Relaxed crystal structures

Bi2IrTe5 (I4/mmm), relaxed in r2SCAN+rVV10:
{"group": "I4/mmm", "cell": {"a": 6.056, "c": 12.76}, "sites": [["Bi", "4c", 0, 0.5, 0], ["Ir", "2a", 0, 0, 0], ["Te", "2b", 0, 0, 0.5], ["Te", "4d", 0, 0.5, 0.25], ["Te", "4e", 0, 0, 0.2003]]}

Bi2IrTe5 (R-3m), relaxed in r2SCAN+rVV10:
{"group": "R-3m", "cell": {"a": 4.193, "c": 47.408}, "sites": [["Ir", "3a", 0, 0, 0], ["Te", "3b", 0, 0, 0.5], ["Te", "6c", 0, 0, 0.3587], ["Te", "6c", 0, 0, 0.2501], ["Bi", "6c", 0, 0, 0.1215]]}

Bi2IrTe5 (P-3), relaxed in r2SCAN+rVV10:
{"group": "P-3", "cell": {"a": 7.647, "c": 21.03}, "sites": [["Ir", "1a", 0, 0, 0], ["Ir", "3e", 0.5, 0, 0], ["Te", "2d", "1/3", "2/3", 0.068], ["Te", "6g", 0.8336, 0.1664, 0.0703], ["Te", "2c", 0, 0, 0.2371], ["Te", "2d", "1/3", "2/3", 0.2389], ["Te", "2d", "2/3", "1/3", 0.2353], ["Bi", "6g", 0.6632, 0.0026, 0.3179], ["Te", "6g", 0.3307, -0.0002, 0.4146], ["Bi", "2d", "1/3", "2/3", 0.4999]]}

Bi2IrTe5 (P21/m), relaxed in r2SCAN+rVV10:
{"group": "P2_1/m", "cell": {"a": 17.442, "b": 4.226, "c": 7.361, "beta": 104.9}, "sites": [["Ir", "2e", 0.083, 0.25, 0.9231], ["Te", "2e", 0.991, 0.75, 0.8082], ["Te", "2e", 0.1754, 0.75, 0.0792], ["Te", "2e", 0.144, 0.25, 0.6202], ["Bi", "2e", 0.2671, 0.75, 0.7844], ["Te", "2e", 0.3878, 0.25, 0.0338], ["Bi", "2e", 0.5196, 0.75, 0.2652], ["Te", "2e", 0.6197, 0.25, 0.5103]]}

Bi2IrTe5 (P-3m1), relaxed in r2SCAN+rVV10:
{"group": "P-3m1", "cell": {"a": 4.187, "c": 144.879}, "sites": [["Ir", "1a", 0, 0, 0], ["Ir", "2c", 0, 0, 0.0352], ["Ir", "2c", 0, 0, 0.0704], ["Ir", "2c", 0, 0, 0.1058], ["Ir", "2c", 0, 0, 0.1412], ["Te", "2d", "1/3", "2/3", 0.0084], ["Te", "2d", "1/3", "2/3", 0.0436], ["Te", "2d", "1/3", "2/3", 0.0788], ["Te", "2d", "1/3", "2/3", 0.1141], ["Te", "2d", "1/3", "2/3", 0.1492], ["Te", "2d", "2/3", "1/3", 0.0269], ["Te", "2d", "2/3", "1/3", 0.0621], ["Te", "2d", "2/3", "1/3", 0.0973], ["Te", "2d", "2/3", "1/3", 0.1325], ["Te", "2d", "2/3", "1/3", 0.1682], ["Bi", "2c", 0, 0, 0.1807], ["Te", "2d", "1/3", "2/3", 0.1955], ["Bi", "2d", "2/3", "1/3", 0.2102], ["Te", "2c", 0, 0, 0.2227], ["Te", "2d", "1/3", "2/3", 0.2444], ["Bi", "2d", "2/3", "1/3", 0.2569], ["Te", "2c", 0, 0, 0.2716], ["Bi", "2d", "1/3", "2/3", 0.2863], ["Te", "2d", "2/3", "1/3", 0.2988], ["Te", "2c", 0, 0, 0.3206], ["Bi", "2d", "1/3", "2/3", 0.3331], ["Te", "2d", "2/3", "1/3", 0.3478], ["Bi", "2c", 0, 0, 0.3624], ["Te", "2d", "1/3", "2/3", 0.3749], ["Te", "2d", "2/3", "1/3", 0.3967], ["Bi", "2c", 0, 0, 0.4092], ["Te", "2d", "1/3", "2/3", 0.4239], ["Bi", "2d", "2/3", "1/3", 0.4386], ["Te", "2c", 0, 0, 0.4511], ["Te", "2d", "1/3", "2/3", 0.4728], ["Bi", "2d", "2/3", "1/3", 0.4853], ["Te", "1b", 0, 0, 0.5]]}

Bi2IrTe5 (P-1), relaxed in r2SCAN+rVV10:
{"group": "P-1", "cell": {"a": 7.289, "b": 7.796, "c": 20.91, "alpha": 90.55, "beta": 89.65, "gamma": 118.43}, "sites": [["Ir", "2i", 0.2163, 0.0163, 0.0032], ["Ir", "2i", 0.2194, 0.5185, 0.0022], ["Te", "2i", 0.0845, 0.2101, 0.0758], ["Te", "2i", 0.082, 0.704, 0.0769], ["Te", "2i", 0.5868, 0.1493, 0.0641], ["Te", "2i", 0.5906, 0.6549, 0.0642], ["Te", "2i", 0.0256, -0.0176, 0.236], ["Te", "2i", 0.3651, 0.6613, 0.2335], ["Te", "2i", 0.6996, 0.3247, 0.2335], ["Bi", "2i", 0.6842, -0.0061, 0.3171], ["Bi", "2i", 0.02, 0.6513, 0.3162], ["Bi", "2i", 0.3612, 0.3355, 0.3147], ["Te", "2i", 0.3306, -0.0025, 0.4141], ["Te", "2i", 0.0144, 0.329, 0.4146], ["Te", "2i", 0.6756, 0.6586, 0.4127], ["Bi", "2i", 0.3367, 0.6754, 0.5003]]}

Bi2IrTe5 (P-1), relaxed in r2SCAN+rVV10:
{"group": "P-1", "cell": {"a": 7.63, "b": 7.76, "c": 39.925, "alpha": 91.99, "beta": 88.04, "gamma": 119.39}, "sites": [["Ir", "2i", 0.472, 0.0158, 0.0694], ["Ir", "2i", 0.5017, 0.5275, 0.0708], ["Ir", "2i", 0.0183, 0.0165, 0.0694], ["Ir", "2i", -0.0096, 0.5048, 0.0681], ["Te", "2i", 0.3351, 0.2103, 0.1079], ["Te", "2i", 0.3155, 0.6887, 0.1058], ["Te", "2i", 0.8183, 0.1748, 0.1018], ["Te", "2i", 0.8369, 0.6896, 0.1058], ["Te", "2i", 0.1548, 0.8218, 0.0315], ["Te", "2i", 0.1769, 0.3434, 0.034], ["Te", "2i", 0.6698, 0.8528, 0.0362], ["Te", "2i", 0.655, 0.3426, 0.034], ["Te", "2i", 0.2195, 0.9547, 0.1899], ["Te", "2i", 0.5515, 0.6287, 0.1888], ["Te", "2i", 0.8939, 0.3008, 0.1893], ["Bi", "2i", 0.8762, -0.0351, 0.2312], ["Bi", "2i", 0.2156, 0.6284, 0.232], ["Bi", "2i", 0.5524, 0.3065, 0.231], ["Te", "2i", 0.5386, -0.025, 0.2818], ["Te", "2i", 0.2067, 0.3031, 0.2822], ["Te", "2i", 0.8689, 0.6372, 0.2816], ["Bi", "2i", 0.5317, 0.6465, 0.3266], ["Bi", "2i", 0.864, 0.308, 0.3267], ["Te", "2i", 0.8603, -0.0163, 0.3712], ["Te", "2i", 0.1884, 0.65, 0.3713], ["Te", "2i", 0.5234, 0.3187, 0.3713], ["Bi", "2i", 0.5189, -0.0107, 0.4217], ["Bi", "2i", 0.1823, 0.3297, 0.4218], ["Bi", "2i", 0.8423, 0.6494, 0.422], ["Te", "2i", 0.1746, -0.0048, 0.4633], ["Te", "2i", 0.8397, 0.3269, 0.4641], ["Te", "2i", 0.5075, 0.663, 0.4641]]}

Bi2Te3 (C2/m), no spin, relaxed in r2SCAN+rVV10:
{"group": "C2/m", "cell": {"a": 7.624, "b": 13.213, "c": 14.221, "beta": 100.42}, "sites": [["Bi", "4g", 0, 0.1663, 0], ["Bi", "4i", 0.0693, 0, 0.726], ["Bi", "8j", 0.0777, 0.3301, 0.726], ["Te", "4i", 0.2139, 0, 0.1284], ["Te", "4i", 0.3676, 0, 0.6059], ["Te", "8j", 0.1334, 0.1664, 0.3967], ["Te", "8j", 0.2078, 0.3352, 0.1283]]}

Bi2IrTe5 (C2/m), relaxed in r2SCAN+rVV10:
{"group": "C2/m", "cell": {"a": 22.654, "b": 4.186, "c": 46.51, "beta": 91.38}, "sites": [["Ir", "2a", 0, 0, 0], ["Ir", "4i", 0.6781, 0, 0.984], ["Ir", "4i", 0.895, 0, 0.0955], ["Ir", "4i", 0.5738, 0, 0.0812], ["Ir", "4i", 0.214, 0, 0.1194], ["Te", "4i", 0.5049, 0, 0.0362], ["Te", "4i", 0.118, 0, 1.0039], ["Te", "4i", 0.2473, 0, 0.9688], ["Te", "4i", 0.4078, 0, 0.1323], ["Te", "4i", 0.3886, 0, 0.0616], ["Te", "4i", 0.0132, 0, 0.1041], ["Te", "4i", 0.7789, 0, 0.1039], ["Te", "4i", 0.1449, 0, 0.0694], ["Te", "4i", 0.6419, 0, 0.128], ["Te", "4i", 0.2281, 0, 0.1784], ["Te", "4i", 0.5484, 0, 0.1851], ["Te", "4i", 0.8848, 0, 0.1882], ["Bi", "4i", -0.0017, 0, 0.2252], ["Bi", "4i", 0.3311, 0, 0.2251], ["Bi", "4i", 0.6656, 0, 0.2169], ["Te", "4i", 0.1146, 0, 0.2647], ["Te", "4i", 0.4411, 0, 0.269], ["Te", "4i", 0.7738, 0, 0.2696], ["Bi", "4i", 0.2213, 0, 0.3137], ["Bi", "4i", 0.5565, 0, 0.3119], ["Bi", "4i", 0.8851, 0, 0.3134], ["Te", "4i", 0.0008, 0, 0.3495], ["Te", "4i", 0.332, 0, 0.3522], ["Te", "4i", 0.6645, 0, 0.3516], ["Te", "4i", 0.1104, 0, 0.4171], ["Te", "4i", 0.4443, 0, 0.4168], ["Te", "4i", 0.7768, 0, 0.417], ["Bi", "4i", 0.2219, 0, 0.4551], ["Bi", "4i", 0.5555, 0, 0.4551], ["Bi", "4i", 0.8889, 0, 0.4548], ["Te", "2c", 0, 0, 0.5], ["Te", "4i", 0.3335, 0, 0.4998]]}

IrTe2 (C2/m), no spin, relaxed in r2SCAN+rVV10:
{"group": "C2/m", "cell": {"a": 20.012, "b": 4.016, "c": 5.349, "beta": 89.43}, "sites": [["Ir", "2a", 0, 0, 0], ["Ir", "4i", 0.6596, 0, 0.5012], ["Te", "4i", 0.5444, 0, 0.2786], ["Te", "4i", 0.121, 0, 0.7871], ["Te", "4i", 0.2199, 0, 0.2582]]}

Bi2IrTe5 (P-1), relaxed in r2SCAN:
{"group": "P-1", "cell": {"a": 7.682, "b": 7.793, "c": 41.129, "alpha": 92.04, "beta": 88.39, "gamma": 119.5}, "sites": [["Ir", "2i", 0.4789, 0.0179, 0.0686], ["Ir", "2i", 0.5023, 0.5256, 0.0701], ["Ir", "2i", 0.0181, 0.0181, 0.0686], ["Ir", "2i", -0.0054, 0.5098, 0.0671], ["Te", "2i", 0.3375, 0.2075, 0.106], ["Te", "2i", 0.3208, 0.6914, 0.1039], ["Te", "2i", 0.8254, 0.1816, 0.1005], ["Te", "2i", 0.8392, 0.6916, 0.1039], ["Te", "2i", 0.1584, 0.8268, 0.032], ["Te", "2i", 0.176, 0.3442, 0.0344], ["Te", "2i", 0.6699, 0.851, 0.0367], ["Te", "2i", 0.6577, 0.344, 0.0344], ["Te", "2i", 0.204, 0.9508, 0.1934], ["Te", "2i", 0.5381, 0.6208, 0.1929], ["Te", "2i", 0.8738, 0.2888, 0.1933], ["Bi", "2i", 0.8628, -0.0418, 0.2338], ["Bi", "2i", 0.2013, 0.6224, 0.2339], ["Bi", "2i", 0.5382, 0.2984, 0.2337], ["Te", "2i", 0.5294, -0.0321, 0.2832], ["Te", "2i", 0.1957, 0.3039, 0.2833], ["Te", "2i", 0.856, 0.6285, 0.283], ["Bi", "2i", 0.5231, 0.6419, 0.3272], ["Bi", "2i", 0.8552, 0.3041, 0.3272], ["Te", "2i", 0.8503, -0.0195, 0.3711], ["Te", "2i", 0.1821, 0.6423, 0.3712], ["Te", "2i", 0.5206, 0.3189, 0.3712], ["Bi", "2i", 0.5147, -0.0125, 0.4205], ["Bi", "2i", 0.1783, 0.3264, 0.4206], ["Bi", "2i", 0.8395, 0.6487, 0.4206], ["Te", "2i", 0.1736, -0.006, 0.4609], ["Te", "2i", 0.8384, 0.3262, 0.4613], ["Te", "2i", 0.5061, 0.6616, 0.4613]]}

Bi2IrTe5 (P2/m), relaxed in r2SCAN+rVV10:
{"group": "P2/m", "cell": {"a": 8.015, "b": 4.208, "c": 74.344, "beta": 95.3}, "sites": [["Ir", "1a", 0, 0, 0], ["Ir", "1e", 0.5, 0.5, 0], ["Te", "2m", 0.3053, 0, 0.9919], ["Te", "2n", 0.0523, 0.5, 0.023], ["Ir", "2m", 0.4618, 0, 0.056], ["Ir", "2n", 0.9645, 0.5, 0.0569], ["Te", "2m", 0.7698, 0, 0.0487], ["Te", "2m", 0.1596, 0, 0.0659], ["Te", "2n", 0.5065, 0.5, 0.0793], ["Te", "2n", 0.4102, 0.5, 0.0336], ["Ir", "2m", 0.9008, 0, 0.1107], ["Ir", "2n", 0.4083, 0.5, 0.1104], ["Te", "2m", 0.2176, 0, 0.1072], ["Te", "2m", 0.6001, 0, 0.1231], ["Te", "2n", 0.9609, 0.5, 0.1341], ["Te", "2n", 0.8604, 0.5, 0.0897], ["Te", "2m", 0.8536, 0, 0.1695], ["Te", "2n", 0.3619, 0.5, 0.1682], ["Bi", "2m", 0.2066, 0, 0.1916], ["Bi", "2n", 0.6977, 0.5, 0.192], ["Te", "2m", 0.5434, 0, 0.2196], ["Te", "2n", 0.051, 0.5, 0.2191], ["Bi", "2m", 0.8925, 0, 0.2468], ["Bi", "2n", 0.388, 0.5, 0.2467], ["Te", "2m", 0.2337, 0, 0.2699], ["Te", "2n", 0.7367, 0.5, 0.2696], ["Te", "2m", 0.5856, 0, 0.3092], ["Te", "2n", 0.0854, 0.5, 0.3093], ["Bi", "2m", 0.9298, 0, 0.3322], ["Bi", "2n", 0.4297, 0.5, 0.3322], ["Te", "2m", 0.2739, 0, 0.3597], ["Te", "2n", 0.7737, 0.5, 0.3597], ["Bi", "2m", 0.6178, 0, 0.3871], ["Bi", "2n", 0.1177, 0.5, 0.3871], ["Te", "2m", 0.9621, 0, 0.4101], ["Te", "2n", 0.4621, 0.5, 0.41], ["Te", "2m", 0.3117, 0, 0.4496], ["Te", "2n", 0.8117, 0.5, 0.4496], ["Bi", "2m", 0.656, 0, 0.4725], ["Bi", "2n", 0.156, 0.5, 0.4725], ["Te", "1c", 0, 0, 0.5], ["Te", "1h", 0.5, 0.5, 0.5]]}

Bi2IrTe5 (R-3m), relaxed in r2SCAN+rVV10:
{"group": "R-3m", "cell": {"a": 4.213, "c": 193.519}, "sites": [["Bi", "6c", 0, 0, 0.0174], ["Bi", "6c", 0, 0, 0.2593], ["Bi", "6c", 0, 0, 0.2941], ["Bi", "6c", 0, 0, 0.4292], ["Ir", "6c", 0, 0, 0.4602], ["Ir", "6c", 0, 0, 0.4866], ["Te", "6c", 0, 0, 0.0485], ["Te", "6c", 0, 0, 0.0849], ["Te", "6c", 0, 0, 0.1201], ["Te", "6c", 0, 0, 0.16], ["Te", "6c", 0, 0, 0.1857], ["Te", "6c", 0, 0, 0.201], ["Te", "6c", 0, 0, 0.2282], ["Te", "6c", 0, 0, 0.3252], ["Te", "6c", 0, 0, 0.3616], ["Te", "6c", 0, 0, 0.398]]}
